Relaxed point defects in AgGe2Te3 (P-1)

Each is one defect in a periodic cell, named by the atoms that it adds and removes. Nearby atoms may have rearranged, and its site needn't be the most stable one. Unless it was free, the lattice is the bulk crystal's, which may come from another functional.

One Ag vacancy (Ag7Ge16Te24, charge -1), relaxed in r2SCAN+rVV10:
47
Lattice="-3.9196 6.1037 7.9185 -3.8861 -6.2027 8.0092 10.8761 6.0684 7.5354" pbc="T T T"
Ge -0.004 0.003 1.284
Te 4.75 3.945 5.671
Te 1.168 2.073 5.816
Te -2.636 3.972 5.873
Te -2.549 -4.118 5.961
Te -2.692 -0.052 6.239
Ge -0.054 -0.071 6.598
Ge 7.19 3.919 7.647
Ge 3.423 2.082 7.704
Ge -0.229 3.965 7.793
Ge -3.898 2.106 7.938
Ge -3.87 -2.201 7.965
Ge 3.408 6.095 8.941
Ge -0.249 -0.052 9.009
Te 6.007 6.069 9.365
Te 2.342 -0.067 9.48
Te -1.402 6.076 9.698
Te 5.959 2.076 9.772
Te 2.149 3.989 9.782
Te -1.51 -2.167 9.879
Te -1.457 2.1 9.851
Ag 8.418 6.136 11.087
Ag 4.754 -0.003 11.26
Ag 0.962 6.171 11.252
Ag -2.638 0.018 11.384
Ag 5.744 5.955 12.063
Ag 2.061 -0.179 12.169
Ag -5.35 -0.157 12.327
Te 4.496 3.906 13.576
Te 4.551 8.102 13.551
Te 0.918 1.981 13.675
Te -2.791 3.864 13.758
Te 4.464 -0.121 13.947
Te 0.648 6.031 13.893
Te -2.931 -0.102 14.071
Ge 3.215 6.024 14.41
Ge -0.344 -0.123 14.535
Ge -0.488 3.883 15.634
Ge 3.28 2.034 15.653
Ge -4.14 2.018 15.795
Ge 3.203 6.034 16.824
Te 5.824 6.018 17.176
Te 5.613 10.06 17.504
Te 5.704 2.022 17.582
Te 1.98 3.927 17.702
Te -1.669 2.038 17.781
Ge 3.151 5.96 22.33

One Ag vacancy (Ag7Ge16Te24, charge -3), relaxed in r2SCAN+rVV10:
47
Lattice="-3.9196 6.1037 7.9185 -3.8861 -6.2027 8.0092 10.8761 6.0684 7.5354" pbc="T T T"
Ge 0.025 -0.003 1.301
Te 4.971 3.826 5.628
Te 1.176 2.097 5.82
Te -2.71 3.902 5.919
Te -2.682 -4.045 5.977
Te -2.594 -0.076 6.044
Ge -0.026 -0.074 6.574
Ge 7.149 3.907 7.603
Ge 3.434 2.166 7.708
Ge -3.902 2.068 7.934
Ge -0.222 3.934 7.874
Ge -3.866 -2.179 7.954
Ge -0.238 -0.056 8.994
Ge 3.259 6.099 8.975
Te 6.046 6.098 9.238
Te 2.352 -0.042 9.461
Te 5.885 2.075 9.748
Te -1.357 6.099 9.721
Te 1.991 3.834 9.84
Te -1.51 -2.143 9.908
Te -1.531 2.034 9.875
Ag 8.351 6.112 10.87
Ag 4.732 -0.024 11.275
Ag 1.033 6.114 11.282
Ag -2.588 -0.041 11.499
Ag 5.701 6.009 11.934
Ag 2 -0.113 12.181
Ag -5.279 -0.155 12.512
Te 4.591 3.964 13.54
Te 4.566 8.087 13.508
Te 1.076 2.163 13.626
Te -2.733 3.855 13.77
Te 0.644 6.029 13.943
Te 4.426 -0.128 13.956
Te -2.987 -0.127 14.181
Ge 3.224 6.025 14.4
Ge -0.219 -0.111 14.495
Ge 3.255 2.076 15.594
Ge -0.48 3.817 15.671
Ge -4.116 2.027 15.83
Ge 3.186 6.04 16.824
Te 5.74 6.024 17.342
Te 5.786 2.091 17.544
Te 5.745 9.957 17.475
Te 1.967 3.919 17.702
Te -1.915 2.157 17.819
Ge 3.123 5.954 22.333

One Ge vacancy (Ag8Ge15Te24, charge -2), relaxed in r2SCAN+rVV10:
47
Lattice="-3.9196 6.1037 7.9185 -3.8861 -6.2027 8.0092 10.8761 6.0684 7.5354" pbc="T T T"
Te 4.623 3.908 5.679
Te 1.149 2.043 5.801
Te -2.629 -0.019 6.102
Te -2.768 4.07 6.234
Te -2.709 -4.212 6.283
Ge -0.091 -0.05 6.688
Ge 7.322 3.917 7.615
Ge 3.483 2.061 7.758
Ge -3.88 -2.147 7.942
Ge -0.368 3.964 7.887
Ge 3.508 6.093 8.931
Ge -0.29 -0.035 9.124
Te 6.135 6.083 9.28
Te -1.474 6.12 9.437
Te 2.273 -0.059 9.685
Te 5.902 2.053 9.723
Te 2.313 3.948 9.79
Te -1.605 -2.119 9.974
Te -1.566 2.072 9.979
Ag 8.707 6.121 10.941
Ag 0.9 6.154 11.048
Ag 4.853 -0.022 11.336
Ag -2.819 0.008 11.495
Ag 5.891 5.965 11.955
Ag -1.783 5.995 12.113
Ag 2.171 -0.185 12.401
Ag -5.634 -0.15 12.509
Te 4.64 3.9 13.472
Te 4.676 8.091 13.476
Te 0.76 2.022 13.656
Te -2.831 3.92 13.727
Te 0.8 6.03 13.763
Te 4.546 -0.147 14.013
Te -3.062 -0.11 14.171
Ge 3.361 6.007 14.323
Ge -0.434 -0.122 14.517
Ge 6.989 -0.134 15.54
Ge 6.953 8.118 15.505
Ge 3.437 2.01 15.563
Ge -0.411 3.91 15.691
Ge -4.254 2.056 15.833
Ge 3.164 6.025 16.759
Te 5.84 1.901 17.216
Te 5.782 10.185 17.165
Te 5.702 5.994 17.347
Te 1.925 3.931 17.649
Te -1.551 2.061 17.77

One Ge vacancy (Ag8Ge15Te24, charge -4), relaxed in r2SCAN+rVV10:
47
Lattice="-3.9196 6.1037 7.9185 -3.8861 -6.2027 8.0092 10.8761 6.0684 7.5354" pbc="T T T"
Te 4.547 3.912 5.662
Te 1.152 2.042 5.786
Te -2.632 -0.055 6.091
Te -2.633 -4.106 6.223
Te -2.672 3.979 6.158
Ge -0.111 -0.06 6.642
Ge 7.394 3.904 7.642
Ge 3.474 2.057 7.755
Ge -0.446 3.96 7.839
Ge -3.883 -2.177 7.964
Ge 3.547 6.087 8.93
Ge -0.314 -0.04 9.076
Te 6.166 6.08 9.272
Te -1.432 6.126 9.431
Te 2.217 -0.051 9.713
Te 5.847 2.038 9.733
Te 2.389 3.937 9.803
Te -1.612 -2.117 9.979
Te -1.583 2.066 9.956
Ag 8.743 6.105 10.95
Ag 0.899 6.143 11.02
Ag 4.87 -0.045 11.358
Ag -2.837 0.019 11.509
Ag 5.914 5.956 11.944
Ag -1.803 6.018 12.088
Ag 2.17 -0.175 12.43
Ag -5.67 -0.132 12.505
Te 4.657 3.908 13.495
Te 4.684 8.088 13.471
Te 0.679 2.035 13.644
Te -2.772 3.934 13.716
Te 0.851 6.023 13.737
Te 4.505 -0.156 14.016
Te -3.094 -0.107 14.18
Ge 3.383 6.013 14.372
Ge -0.475 -0.116 14.52
Ge 6.957 8.146 15.486
Ge 3.517 2.011 15.607
Ge -0.402 3.914 15.696
Ge -4.322 2.069 15.807
Ge 3.184 6.034 16.806
Te 5.711 10.085 17.222
Te 5.746 1.99 17.288
Te 5.706 6.025 17.364
Te 1.921 3.932 17.662
Te -1.479 2.057 17.786
Ge 3.071 5.971 23.455

One Ge vacancy (Ag8Ge15Te24, charge -3, atomic moments summing to 0.7 μB), relaxed in r2SCAN+rVV10:
47
Lattice="-3.9196 6.1037 7.9185 -3.8861 -6.2027 8.0092 10.8761 6.0684 7.5354" pbc="T T T"
Te 4.589 3.908 5.677
Te 1.137 2.044 5.796
Te -2.629 -0.051 6.102
Te -2.713 4.033 6.198
Te -2.678 -4.158 6.264
Ge -0.098 -0.059 6.679
Ge 7.348 3.911 7.629
Ge 3.477 2.059 7.756
Ge -0.403 3.963 7.862
Ge -3.882 -2.157 7.964
Ge 3.527 6.093 8.932
Ge -0.3 -0.041 9.112
Te 6.151 6.086 9.276
Te -1.448 6.127 9.432
Te 2.243 -0.048 9.716
Te 5.865 2.041 9.727
Te 2.363 3.936 9.792
Te -1.601 -2.126 9.983
Te -1.586 2.064 9.964
Ag 0.902 6.138 11.021
Ag 8.731 6.097 10.953
Ag 4.874 -0.049 11.354
Ag -2.829 0.005 11.5
Ag 5.904 5.969 11.949
Ag -1.803 6.019 12.095
Ag 2.169 -0.169 12.43
Ag -5.659 -0.125 12.498
Te 4.659 3.909 13.486
Te 4.673 8.098 13.466
Te 0.709 2.035 13.658
Te -2.794 3.932 13.722
Te 0.829 6.021 13.734
Te 4.522 -0.156 14.018
Te -3.078 -0.113 14.173
Ge 3.371 6.013 14.336
Ge -0.454 -0.122 14.522
Ge 6.957 8.127 15.484
Ge 3.475 2.009 15.585
Ge -0.405 3.914 15.694
Ge -4.28 2.062 15.819
Ge 3.17 6.032 16.768
Te 5.785 1.937 17.249
Te 5.751 10.134 17.18
Te 5.701 6.022 17.348
Te 1.935 3.929 17.652
Te -1.519 2.063 17.771
Ge 3.071 5.97 23.457

One Te vacancy (Ag8Ge16Te23, charge -2), relaxed in r2SCAN+rVV10:
47
Lattice="-3.9196 6.1037 7.9185 -3.8861 -6.2027 8.0092 10.8761 6.0684 7.5354" pbc="T T T"
Ge -0.024 -0.053 1.265
Te 5.074 3.663 5.557
Te -2.569 3.9 5.916
Te -2.658 -0.112 6.058
Te 0.972 2.047 6.075
Ge -0.188 -0.16 7.021
Ge 7.115 3.758 7.434
Ge 3.532 2.123 7.664
Ge -3.756 1.967 7.843
Ge -0.18 4.009 8.084
Ge 3.329 6.209 8.845
Te 6.046 5.881 9.153
Te 2.305 0.012 9.428
Ge -0.386 -0.607 9.483
Te -1.365 6.271 9.636
Te -1.451 1.91 9.699
Te 5.898 1.963 9.667
Te 2.186 4.015 9.886
Ag 8.372 6.025 10.873
Ag 4.603 -0.184 11.118
Ag 1.061 6.147 11.335
Ag -3.359 2.124 11.793
Ag 5.68 5.853 11.839
Ag 1.913 -0.177 12.133
Ag -1.671 6.266 12.327
Ag -5.113 -0.158 12.435
Te 8.062 1.908 13.317
Te 4.646 7.988 13.317
Te 0.992 2.011 13.63
Te 4.676 3.807 13.592
Te 4.474 -0.267 13.825
Te -2.664 4.008 13.844
Te 0.763 5.96 14.041
Te -3.019 0.148 14.178
Ge -0.317 -0.243 14.383
Ge 3.384 5.991 14.397
Ge 6.945 3.753 15.264
Ge 3.257 1.889 15.561
Ge -4.029 2.211 15.839
Ge -0.403 3.861 15.909
Ge 3.323 5.97 16.829
Te 5.891 5.913 17.297
Te 5.766 2.017 17.526
Te 5.804 9.909 17.58
Te 2.085 3.809 17.677
Te -2.031 2.241 17.766
Ge 3.119 5.861 22.292

One interstitial Ag atom (Ag9Ge16Te24, charge +1), relaxed in r2SCAN+rVV10:
49
Lattice="-3.9196 6.1037 7.9185 -3.8861 -6.2027 8.0092 10.8761 6.0684 7.5354" pbc="T T T"
Ge 0.007 0.041 1.219
Te 4.73 3.928 5.654
Te 1.118 2.036 5.81
Te -2.649 3.932 5.838
Te -2.574 -4.094 5.994
Te -2.783 -0.053 6.233
Ge -0.193 -0.051 6.652
Ge 7.036 3.901 7.497
Ge 3.461 2.068 7.783
Ge -0.18 3.919 7.83
Ge 3.42 6.087 8.936
Ge -0.265 -0.078 9.073
Te 6.018 6.053 9.306
Te 2.332 -0.078 9.488
Te -1.327 6.09 9.548
Te 5.933 2.091 9.71
Te 2.153 3.976 9.782
Te -1.539 -2.169 9.949
Te -1.469 2.086 9.905
Ag 8.383 6.161 11.086
Ag 4.738 0.038 11.234
Ag 1.072 6.134 11.334
Ag -2.64 0.012 11.449
Ag -4.213 2.436 11.864
Ag 5.688 5.924 11.987
Ag 2.049 -0.175 12.17
Ag -1.628 5.997 12.231
Ag -5.362 -0.168 12.372
Te 4.539 3.864 13.543
Te 4.604 8.12 13.514
Te 0.934 1.987 13.688
Te -2.786 3.933 13.775
Te 4.453 -0.119 13.915
Te 0.742 6.022 14.013
Te -2.946 -0.136 14.146
Ge 3.34 6.01 14.379
Ge -0.341 -0.114 14.534
Ge 6.939 8.163 15.441
Ge 6.959 3.853 15.512
Ge 3.296 2.013 15.631
Ge -0.266 3.864 15.802
Ge -4.075 2.039 15.886
Ge 3.211 6.05 16.791
Te 5.815 6.002 17.206
Te 5.556 10.131 17.432
Te 5.737 2.017 17.605
Te 1.962 3.93 17.679
Te -1.67 2.027 17.8
Ge 3.127 5.922 22.259

One interstitial Ag atom (Ag9Ge16Te24, charge -1), relaxed in r2SCAN+rVV10:
49
Lattice="-3.9196 6.1037 7.9185 -3.8861 -6.2027 8.0092 10.8761 6.0684 7.5354" pbc="T T T"
Ge -0.023 0.003 1.171
Te 4.68 3.884 5.597
Te -2.643 3.895 5.739
Te 1.216 2.107 5.898
Te -2.418 -3.978 6.021
Te -2.804 -0.101 6.221
Ge -0.188 -0.019 6.637
Ge 7.046 3.843 7.498
Ge 3.436 2.088 7.798
Ge -0.181 3.905 7.857
Ge -3.906 -2.247 7.998
Ge 3.409 6.08 8.897
Ge -0.289 -0.079 9.088
Te 6.013 6.055 9.307
Te 2.313 -0.028 9.545
Te -1.309 6.169 9.529
Te 2.109 3.929 9.717
Te -1.626 -2.212 9.893
Te 5.972 2.064 9.854
Te -1.451 2.105 10.025
Ag 8.389 6.109 11.06
Ag 4.728 -0.014 11.243
Ag 1.055 6.119 11.292
Ag -2.656 -0.001 11.459
Ag -4.228 2.481 11.818
Ag 5.705 5.912 12.001
Ag 2.061 -0.172 12.247
Ag -1.619 6.083 12.221
Ag -5.356 -0.137 12.402
Te 4.512 3.848 13.491
Te 4.675 8.155 13.57
Te -2.753 3.97 13.673
Te 1.007 2.078 13.754
Te 4.397 -0.219 13.937
Te 0.75 5.985 13.987
Te -2.994 -0.165 14.162
Ge 3.351 6.016 14.396
Ge -0.35 -0.09 14.47
Ge 6.917 8.215 15.416
Ge 3.278 2.015 15.639
Ge -0.276 3.843 15.808
Ge -4.103 2.098 15.867
Ge 3.22 6.027 16.835
Te 5.848 6.03 17.209
Te 5.448 10.042 17.344
Te 1.916 3.859 17.628
Te 5.751 2.004 17.685
Te -1.614 2.032 17.87
Ge 3.15 5.964 22.171

One interstitial Ge atom (Ag8Ge17Te24, charge +2), relaxed in r2SCAN+rVV10:
49
Lattice="-3.9196 6.1037 7.9185 -3.8861 -6.2027 8.0092 10.8761 6.0684 7.5354" pbc="T T T"
Ge -0.238 0.075 1.194
Te 4.688 3.978 5.628
Te 1.359 2.01 5.696
Te -2.549 -3.999 6.005
Te -2.719 0.29 6.322
Ge -0.131 0.071 6.687
Ge 0.499 3.831 7.465
Ge 3.657 2.04 7.708
Ge 7.054 4.052 7.674
Ge -1.927 3.427 8.175
Ge 3.462 6.245 8.908
Ge -0.124 -0.067 9.132
Te 6.013 6.167 9.432
Te 2.451 -0.105 9.485
Te 2.238 4.017 9.624
Te -1.588 5.849 9.623
Te 5.921 2.125 9.726
Te 9.256 4.138 9.698
Te -1.601 -2.131 9.819
Te -1.039 1.965 10.484
Ag 0.921 6.152 11.107
Ag 8.343 6.752 11.204
Ag -2.774 0.034 11.35
Ag 4.78 0.082 11.324
Ag -1.203 4.519 12.036
Ag 5.799 5.97 12.143
Ag 2.063 -0.158 12.159
Ag -5.386 -0.094 12.349
Te 7.848 10.222 13.005
Te 4.457 3.893 13.457
Te 4.501 8.167 13.591
Te 1.038 2.042 13.707
Te 0.669 6.034 13.821
Te -3.066 3.854 13.909
Te 4.327 0.03 13.988
Te -2.95 -0.077 14.082
Ge 3.24 5.995 14.353
Ge -0.298 -0.039 14.495
Ge 7.051 4.044 15.298
Ge 3.288 2.155 15.694
Ge -0.433 3.881 15.735
Ge 6.417 8.391 15.699
Ge -4.234 1.987 15.955
Ge 3.113 6.044 16.781
Te 5.749 6.125 17.182
Te 5.809 2.221 17.535
Te 1.824 3.975 17.689
Te -1.689 2.102 17.848
Ge 3.006 6.088 22.213

One interstitial Ge atom (Ag8Ge17Te24, charge -2), loosely relaxed in r2SCAN+rVV10:
49
Lattice="-3.9196 6.1037 7.9185 -3.8861 -6.2027 8.0092 10.8761 6.0684 7.5354" pbc="T T T"
Ge -0.106 0.107 0.783
Te -2.112 -3.585 5.724
Te 4.679 3.849 5.728
Te 1.163 2.113 5.757
Ge -0.248 -0.258 5.912
Te -2.608 3.977 5.896
Te -3.066 0.208 6.552
Ge 6.838 3.715 7.619
Ge 3.26 2.024 7.67
Ge -0.419 3.95 7.8
Ge -3.883 -2.153 8
Ge -0.27 -0.13 8.458
Ge 3.451 6.03 9.015
Te -1.426 6.15 9.378
Te 2.209 -0.126 9.476
Te -1.381 2.013 9.646
Te 5.989 5.976 9.579
Te 9.487 4.23 9.708
Te -1.506 -2.047 9.782
Te 2.185 3.913 9.824
Te 5.81 1.916 9.951
Ag 0.931 6.007 11.229
Ag -2.553 0.031 11.399
Ag 8.697 6.312 11.46
Ag 4.863 -0.119 11.586
Ge -3.865 2.542 11.902
Ag -1.758 6.121 12.096
Ag 2.092 -0.171 12.177
Ag 5.873 5.79 12.233
Ag -5.377 -0.066 12.485
Te 4.487 3.72 13.632
Te 4.439 8.119 13.641
Te -2.206 3.761 13.704
Te 1.016 1.969 13.759
Te 0.726 6.005 13.926
Te -2.862 -0.148 14.1
Te 4.129 -0.38 14.214
Ge 3.276 5.904 14.441
Ge -0.271 -0.106 14.6
Ge 6.716 8.324 15.542
Ge -3.926 2.134 15.61
Ge 3.276 1.914 15.828
Ge -0.242 3.855 16.035
Ge 3.134 5.987 16.881
Te 5.74 6.028 17.267
Te 5.765 1.998 17.583
Te -1.642 1.991 17.842
Te 2.012 3.848 17.903
Ge 2.968 6.206 21.691

One interstitial Ge atom (Ag8Ge17Te24, charge -4), loosely relaxed in r2SCAN+rVV10:
49
Lattice="-3.9196 6.1037 7.9185 -3.8861 -6.2027 8.0092 10.8761 6.0684 7.5354" pbc="T T T"
Ge -0.119 0.041 1.164
Te 4.853 3.771 5.595
Te -2.416 -3.816 5.831
Te 1.176 2.191 5.771
Te -2.464 3.833 5.815
Te -2.788 -0.043 6.228
Ge -0.092 -0.052 6.599
Ge 6.99 3.809 7.492
Ge 3.455 2.142 7.795
Ge -0.228 3.877 7.928
Ge 3.259 6.075 8.997
Ge -0.364 -0.043 9.094
Te 5.958 6.075 9.294
Te 2.314 -0.072 9.515
Te -1.376 6.121 9.586
Te 5.737 2.2 9.766
Te 2.056 3.808 9.927
Te -1.614 -2.251 9.989
Te -1.658 2.221 9.968
Ag 8.33 6.111 11.015
Ag 4.716 -0.049 11.18
Ag 1.074 6.082 11.315
Ag -2.678 -0.085 11.442
Ge -4.086 2.432 11.899
Ag 5.694 5.977 12.035
Ag 2.068 -0.125 12.257
Ag -1.565 6.087 12.33
Ag -5.342 -0.159 12.408
Te 4.721 3.703 13.446
Te 4.66 8.281 13.401
Te 1.02 2.155 13.614
Te -2.523 3.792 13.755
Te 4.455 -0.19 13.914
Te 0.767 6.015 14.062
Te -2.904 -0.148 14.209
Ge 3.475 5.982 14.289
Ge -0.201 -0.112 14.529
Ge 6.869 8.227 15.401
Ge 6.963 3.798 15.47
Ge 3.308 2.062 15.552
Ge -4.01 2.119 15.895
Ge -0.254 3.778 15.91
Ge 3.073 6.069 16.768
Te 5.763 5.977 17.151
Te 5.412 9.949 17.497
Te 5.592 2.094 17.615
Te 1.937 3.767 17.736
Te -1.825 2.162 17.914
Ge 3.258 5.978 22.119

One interstitial Te atom (Ag8Ge16Te25, charge +2), loosely relaxed in r2SCAN+rVV10:
49
Lattice="-3.9196 6.1037 7.9185 -3.8861 -6.2027 8.0092 10.8761 6.0684 7.5354" pbc="T T T"
Ge -0.064 0.08 1.206
Ag 2.411 1.478 4.023
Te 4.801 3.883 5.702
Te -2.579 3.966 5.972
Te 0.835 1.984 6.147
Te -2.825 -0.108 6.231
Ge -0.232 -0.36 6.71
Ge 7.185 3.833 7.679
Ge 3.425 2.083 7.805
Te -1.835 -3.509 8.044
Ge -0.354 3.927 8.181
Ge 3.467 5.967 8.87
Ge -0.143 -0.242 9.161
Te 6.029 6.013 9.335
Te 2.439 -0.037 9.534
Te 5.767 2.02 9.716
Te -1.537 1.849 9.868
Te 2.191 3.95 9.896
Te -1.801 5.397 10.345
Te -0.997 -2.324 10.587
Ag 0.811 6.232 11.006
Ag 8.453 6.027 11.106
Ag -2.771 -0.358 11.33
Ag 4.813 -0.093 11.365
Ag 5.714 5.99 12.01
Ag 2.083 -0.198 12.219
Ag -5.358 -0.146 12.345
Te 7.866 1.876 12.904
Te 4.545 8.139 13.441
Te 4.448 3.908 13.532
Te 0.838 1.987 13.599
Te -2.547 3.836 13.696
Te 0.685 6.086 13.794
Te 4.378 -0.239 14.033
Te -2.985 -0.268 14.102
Ge 3.233 6.087 14.349
Ge -0.319 -0.174 14.45
Ge 6.523 4.016 15.411
Ge 6.97 8.192 15.381
Ge -3.246 2.024 15.47
Ge 3.26 1.954 15.678
Ge -0.201 3.987 15.672
Ge 3.127 6.035 16.775
Te 5.77 6.07 17.16
Te 5.559 10.046 17.389
Te 5.549 2.021 17.596
Te -1.578 2.005 17.66
Te 2.012 3.89 17.723
Ge 3.081 5.953 22.212

One interstitial Te atom (Ag8Ge16Te25, charge -2), relaxed in r2SCAN+rVV10:
49
Lattice="-3.9196 6.1037 7.9185 -3.8861 -6.2027 8.0092 10.8761 6.0684 7.5354" pbc="T T T"
Ge -0.056 -0.215 1.995
Te 4.576 3.921 5.455
Te 1.089 2.035 5.638
Te -2.618 -0.215 6.07
Te -2.623 4.016 6.084
Te -2.702 -4.23 6.169
Ge -0.074 -0.028 6.711
Ge 6.904 3.894 7.27
Ge 3.461 1.99 7.563
Ge -3.824 -2.237 7.948
Ge -0.301 3.872 7.872
Ge 3.405 6.038 8.846
Ge -0.232 0.076 9.136
Te 6.009 6.048 9.195
Te -1.043 6.172 9.304
Te 2.391 -0.066 9.576
Te 5.736 2.024 9.625
Te 2.35 3.837 9.741
Te -1.443 -2.159 9.862
Te -1.67 2.12 10.071
Ag 8.404 6.029 10.868
Ag 0.922 5.86 11.167
Ag -2.743 -0.173 11.408
Ag 4.799 0.073 11.396
Te -4.082 3.364 11.862
Ag 5.759 5.913 11.907
Ag -1.891 6.112 11.912
Ag 2.084 -0.001 12.281
Ag -5.482 -0.055 12.367
Te 4.63 8.088 13.422
Te 0.738 2.048 13.608
Te 4.67 3.885 13.555
Te 0.875 5.956 13.82
Te -2.334 4.074 14.049
Te -3.044 -0.196 14.087
Te 4.479 -0.102 14.06
Ge -0.442 -0.102 14.419
Ge 3.388 5.991 14.396
Ge 6.912 8.12 15.399
Ge 3.425 2.051 15.696
Ge -3.983 2.125 15.771
Ge -0.155 3.851 16.107
Ge 3.215 6.044 16.83
Te 5.116 9.728 17.059
Te 5.806 5.97 17.216
Te 5.539 2.128 17.561
Te -1.607 2.036 17.761
Te 2.072 3.949 17.938
Ge 3.162 5.892 22.897

One interstitial Te atom (Ag8Ge16Te25, charge +1, atomic moments summing to 0.7 μB), loosely relaxed in r2SCAN+rVV10:
49
Lattice="-3.9196 6.1037 7.9185 -3.8861 -6.2027 8.0092 10.8761 6.0684 7.5354" pbc="T T T"
Ge -0.059 0.053 1.233
Ag 2.425 1.525 4.032
Te 4.808 3.89 5.725
Te -2.635 3.939 5.947
Te 0.826 1.977 6.14
Te -2.812 -0.086 6.237
Ge -0.204 -0.375 6.709
Ge 7.207 3.85 7.672
Ge 3.454 2.088 7.827
Te -1.923 -3.473 8.129
Ge -0.373 3.959 8.154
Ge 3.464 5.992 8.905
Ge -0.133 -0.199 9.151
Te 6.045 5.985 9.34
Te 2.463 -0.079 9.481
Te 5.819 2.037 9.687
Te -1.5 1.906 9.903
Te 2.145 3.97 9.899
Te -1.782 5.395 10.355
Te -0.974 -2.247 10.618
Ag 0.837 6.287 11.03
Ag 8.484 6.083 11.119
Ag -2.776 -0.314 11.328
Ag 4.827 -0.078 11.333
Ag 5.73 5.937 12.024
Ag 2.085 -0.245 12.161
Ag -5.381 -0.169 12.329
Te 7.839 1.862 12.885
Te 4.252 3.882 13.401
Te 4.588 8.101 13.452
Te 0.877 1.932 13.591
Te -2.605 3.806 13.672
Te 0.637 6.113 13.799
Te 4.399 -0.196 14.002
Te -2.966 -0.326 14.069
Ge 3.192 6.082 14.318
Ge -0.337 -0.18 14.485
Ge 6.465 3.971 15.258
Ge 6.978 8.181 15.456
Ge -3.256 1.98 15.603
Ge -0.25 3.952 15.589
Ge 3.259 1.952 15.678
Ge 3.141 6.017 16.745
Te 5.773 6.006 17.14
Te 5.571 10.048 17.434
Te 5.603 2.029 17.595
Te 1.996 3.906 17.708
Te -1.421 2.053 17.842
Ge 3.093 5.955 22.235

One interstitial Te atom (Ag8Ge16Te25, charge -1, atomic moments summing to 0.7 μB), relaxed in r2SCAN+rVV10:
49
Lattice="-3.9196 6.1037 7.9185 -3.8861 -6.2027 8.0092 10.8761 6.0684 7.5354" pbc="T T T"
Ge -0.086 -0.103 1.47
Ag 1.532 -0.068 3.797
Te 4.597 3.905 5.491
Te 1.128 1.986 5.648
Te -2.601 3.967 5.947
Te -2.632 -4.137 5.959
Te -2.623 -0.159 6.223
Ge -0.044 0 6.838
Ge 6.909 3.869 7.293
Ge 3.471 1.992 7.56
Ge -0.284 3.897 7.841
Ge -3.803 -2.242 7.913
Ge 3.411 6.022 8.917
Ge -0.206 0.084 9.257
Te 6.01 6.03 9.303
Te -1.152 6.168 9.254
Te 2.425 -0.079 9.6
Te 5.832 2.013 9.62
Te 2.269 3.864 9.773
Te -1.439 -2.161 9.882
Te -1.589 2.17 10.141
Ag 8.55 5.992 11.046
Ag 0.636 5.771 11.219
Ag -2.722 -0.106 11.39
Ag 4.814 0.054 11.355
Te -3.927 3.617 11.895
Ag 5.86 5.888 12.008
Ag -5.442 -0.132 12.316
Ag 2.077 0.019 12.28
Te 4.632 8.079 13.484
Te 4.656 3.849 13.551
Te 0.794 2.026 13.699
Te 0.8 5.914 13.856
Te 4.431 -0.124 14.012
Te -2.995 -0.157 14.074
Te -2.321 4.063 14.243
Ge 3.337 5.953 14.336
Ge -0.407 -0.12 14.493
Ge 6.891 8.151 15.46
Ge 3.364 2.012 15.723
Ge -3.962 2.158 15.755
Ge -0.164 3.787 16.244
Ge 3.229 6.015 16.769
Te 5.185 9.866 17.083
Te 5.827 5.981 17.168
Te 5.575 2.034 17.58
Te -1.669 1.977 17.84
Te 2.159 3.916 17.95
Ge 3.156 5.944 22.469

Ag in place of one Ge atom (Ag9Ge15Te24, charge -1), relaxed in r2SCAN+rVV10:
48
Lattice="-3.9196 6.1037 7.9185 -3.8861 -6.2027 8.0092 10.8761 6.0684 7.5354" pbc="T T T"
Ag -0.057 0.013 1.727
Te 4.639 3.895 5.626
Te 1.153 2.009 5.736
Te -2.652 -4.079 6.014
Te -2.683 3.949 5.952
Te -2.693 -0.058 6.217
Ge -0.12 -0.062 6.658
Ge 3.493 2.035 7.707
Ge -0.256 3.915 7.773
Ge 7.311 3.864 7.788
Ge -3.928 -2.237 8.067
Ge 3.504 6.092 8.879
Ge -0.276 -0.042 9.098
Te -1.227 6.125 9.304
Te 6.103 6.078 9.365
Te 2.293 -0.055 9.641
Te 5.845 2.002 9.72
Te 2.297 3.935 9.709
Te -1.569 -2.146 9.949
Te -1.541 2.087 9.935
Ag 8.634 6.129 11.058
Ag 0.93 6.154 11.051
Ag -2.785 0 11.417
Ag 4.81 -0.048 11.376
Ag -1.906 6.035 11.91
Ag 5.875 5.958 12.046
Ag 2.129 -0.181 12.352
Ag -5.55 -0.133 12.373
Te 4.608 3.879 13.524
Te 4.638 8.122 13.501
Te 0.79 2.035 13.624
Te -2.78 3.969 13.642
Te 0.789 6.028 13.723
Te 4.482 -0.155 14.06
Te -3.012 -0.113 14.092
Ge 3.336 6.014 14.291
Ge -0.391 -0.123 14.463
Ge -0.395 3.931 15.641
Ge 6.911 8.22 15.571
Ge -4.153 2.1 15.698
Ge 3.423 2.067 15.758
Ge 3.186 6.032 16.721
Te 5.778 6.028 17.205
Te 5.545 9.811 17.538
Te 5.59 2.272 17.603
Te 1.911 3.962 17.632
Te -1.56 2.074 17.688
Ge 3.188 5.961 22.63
